Relaxed crystal structures

BaMg2PbH2 (P-3m1), relaxed in r2SCAN:
{"group": "P-3m1", "cell": {"a": 4.744, "c": 7.318}, "sites": [["Pb", "1a", 0, 0, 0], ["Ba", "1b", 0, 0, 0.5], ["Mg", "2d", "1/3", "2/3", 0.1288], ["H", "2d", "1/3", "2/3", 0.3922]]}

Na2BaBiH (P4/mmm), relaxed in r2SCAN:
{"group": "P4/mmm", "cell": {"a": 5.052, "c": 5.434}, "sites": [["Bi", "1a", 0, 0, 0], ["Ba", "1c", 0.5, 0.5, 0], ["Na", "2e", 0, 0.5, 0.5], ["H", "1d", 0.5, 0.5, 0.5]]}

BaCa2PbH2 (P-3m1), relaxed in r2SCAN:
{"group": "P-3m1", "cell": {"a": 5.113, "c": 7.791}, "sites": [["Pb", "1a", 0, 0, 0], ["Ba", "1b", 0, 0, 0.5], ["Ca", "2d", "1/3", "2/3", 0.1431], ["H", "2d", "1/3", "2/3", 0.432]]}

BaTl2H2 (P-3m1), relaxed in r2SCAN:
{"group": "P-3m1", "cell": {"a": 5.013, "c": 5.185}, "sites": [["Ba", "1a", 0, 0, 0], ["Tl", "2d", "1/3", "2/3", 0.4735], ["H", "2d", "1/3", "2/3", 0.0937]]}

Na2BaPb (F-43m), relaxed in r2SCAN:
{"group": "F-43m", "cell": {"a": 8.226}, "sites": [["Pb", "4a", 0, 0, 0], ["Na", "4b", 0.5, 0.5, 0.5], ["Ba", "4c", 0.25, 0.25, 0.25], ["Na", "4d", 0.75, 0.75, 0.75]]}

Na2BaPb (F-43m), relaxed in BEEF-vdW:
{"group": "F-43m", "cell": {"a": 8.345}, "sites": [["Pb", "4a", 0, 0, 0], ["Na", "4b", 0.5, 0.5, 0.5], ["Ba", "4c", 0.25, 0.25, 0.25], ["Na", "4d", 0.75, 0.75, 0.75]]}

Li2BaPb (F-43m), relaxed in r2SCAN:
{"group": "F-43m", "cell": {"a": 7.874}, "sites": [["Pb", "4a", 0, 0, 0], ["Li", "4b", 0.5, 0.5, 0.5], ["Ba", "4c", 0.25, 0.25, 0.25], ["Li", "4d", 0.75, 0.75, 0.75]]}
